Relaxed surfaces of Ga2AsP (P-4m2)

Miller indices refer to the conventional cell with roughly a = 4.0 Å, c = 5.6 Å. A slab's termination, or an adsorbate's site, needn't be the most stable one. Unless it was free, the lattice is the bulk crystal's, which may come from another functional.

A (100) slab (4 As, 8 Ga and 4 P atoms), relaxed in r2SCAN with the first 8 atoms held:
16
Lattice="3.9287 0 0 0 5.559 0 0 0 27.6904" pbc="T T F"
As 0 0 10.899
Ga 1.964 1.437 10.899
P 1.964 2.779 12.863
Ga 0 4.122 12.863
As 0 0 14.827
Ga 1.964 1.437 14.827
P 1.964 2.779 16.792
Ga 0 4.122 16.792
As 0 5.425 6.715
Ga 1.964 1.05 7.438
Ga 0 4.169 8.85
P 1.964 2.817 8.959
As 0 0.027 18.765
Ga 1.964 1.465 18.796
Ga 0 3.759 20.329
P 1.964 2.626 20.867

A (112) slab (7 As, 14 Ga and 7 P atoms), relaxed in r2SCAN:
28
Lattice="5.556 0 0 0 7.8595 0 0 0 25.7964" pbc="T T F"
As 0.104 3.965 6.725
P 0.055 7.823 6.86
Ga 4.533 1.944 7.414
Ga 4.43 5.91 7.451
Ga 1.272 3.972 8.908
Ga 1.317 7.818 8.87
As 2.689 1.978 8.961
P 2.685 5.883 8.998
As 5.503 0.009 10.921
P 5.488 3.927 10.907
Ga 4.106 5.866 10.924
Ga 4.088 2 10.978
Ga 1.306 0.043 12.944
P 2.699 1.97 12.898
Ga 1.306 3.897 12.852
As 2.695 5.9 12.898
Ga 4.088 1.941 14.819
P 5.488 0.013 14.89
As 5.503 3.931 14.876
Ga 4.106 5.934 14.872
As 2.689 1.963 16.835
P 2.685 5.916 16.799
Ga 1.317 3.982 16.926
Ga 1.272 7.827 16.888
Ga 4.43 5.889 18.345
Ga 4.533 1.996 18.382
P 0.055 3.977 18.936
As 0.104 7.835 19.072

A (113) slab (14 As, 28 Ga and 14 P atoms), relaxed in r2SCAN:
56
Lattice="5.556 0 0 0 20.0358 0 0 0 24.7307" pbc="T T F"
As 4.861 19.426 7.253
P 3.084 13.729 7.476
P 5.46 3.67 7.6
Ga 4.262 1.686 7.958
Ga 2.218 11.563 8.119
As 5.449 7.806 8.189
Ga 2.075 15.631 8.303
Ga 4.393 5.619 8.45
As 3.022 18.034 8.47
Ga 3.947 9.711 8.874
Ga 1.141 19.595 9.002
P 0.079 11.466 9.213
P 2.493 1.483 9.427
Ga 4.409 13.477 9.423
Ga 1.189 3.45 9.588
As 0.159 15.551 9.877
As 2.548 5.434 10.005
Ga 1.099 7.437 10.347
Ga 4.233 17.445 10.533
P 2.629 9.218 10.829
P 0 19.291 11.031
Ga 1.306 11.131 11.208
Ga 4.045 1.115 11.276
As 2.842 13.101 11.399
As 5.397 3.11 11.597
Ga 1.473 15.044 11.89
Ga 3.971 5.088 12.015
P 5.409 6.938 12.365
P 2.818 16.956 12.365
Ga 3.971 8.789 12.716
Ga 1.473 18.868 12.841
As 5.397 10.767 13.133
As 2.842 0.775 13.332
Ga 1.306 2.745 13.523
Ga 4.045 12.762 13.455
P 0 14.621 13.699
P 2.629 4.658 13.902
Ga 4.233 16.467 14.197
Ga 1.099 6.439 14.384
As 2.548 8.442 14.726
As 0.159 18.361 14.853
Ga 1.189 10.426 15.142
Ga 4.409 0.399 15.308
P 2.493 12.393 15.304
P 0.079 2.41 15.518
Ga 1.141 14.317 15.729
Ga 3.947 4.166 15.857
Ga 4.393 8.257 16.281
As 3.022 15.878 16.261
Ga 2.075 18.281 16.428
As 5.449 6.07 16.542
Ga 2.218 2.313 16.612
Ga 4.262 12.19 16.773
P 5.46 10.207 17.131
P 3.084 0.148 17.254
As 4.861 14.486 17.477

A (210) slab (14 As, 28 Ga and 14 P atoms), relaxed in r2SCAN:
56
Lattice="8.7848 0 0 0 11.118 0 0 0 26.2387" pbc="T T F"
P 6.664 7.799 7.112
As 8.308 6.102 7.517
As 8.64 0.073 7.571
Ga 2.032 10.267 7.675
Ga 3.637 0.919 8.23
Ga 4.761 7.246 8.264
P 2.522 2.883 8.554
P 2.687 8.262 8.73
Ga 7.238 9.542 8.671
Ga 7.261 4.599 9.071
Ga 0.818 1.451 9.418
Ga 0.785 6.954 9.526
As 5.386 11.014 9.535
As 5.144 5.438 9.761
P 7.905 2.803 10.441
Ga 3.366 3.898 10.465
Ga 3.568 9.651 10.537
P 7.956 8.337 10.576
As 1.744 0.006 11.302
Ga 6.128 1.425 11.286
As 1.73 5.514 11.292
Ga 6.177 7 11.424
P 4.369 2.712 12.234
Ga 8.775 4.123 12.247
P 4.39 8.298 12.287
Ga 0.061 9.669 12.284
Ga 2.649 1.351 13.131
Ga 2.622 6.91 13.107
As 7.039 11.109 13.063
As 7.016 5.55 13.175
P 0.881 2.739 13.952
Ga 5.21 4.11 13.955
P 0.902 8.271 14.005
Ga 5.281 9.682 13.992
Ga 7.879 1.441 14.815
As 3.526 5.565 14.937
As 3.541 11.073 14.947
Ga 7.928 6.984 14.953
P 6.1 2.778 15.663
Ga 1.703 4.092 15.702
P 6.151 8.362 15.797
Ga 1.905 9.457 15.774
As 0.127 10.997 16.477
Ga 4.486 1.395 16.713
As 8.67 5.455 16.704
Ga 4.453 7.01 16.821
Ga 6.794 10.158 17.167
P 2.584 2.703 17.509
Ga 6.817 3.983 17.567
P 2.749 8.442 17.685
Ga 0.51 1.687 17.975
Ga 1.634 6.478 18.009
Ga 3.238 4.708 18.563
As 5.748 0.543 18.721
As 5.415 5.632 18.668
P 7.392 2.24 19.127
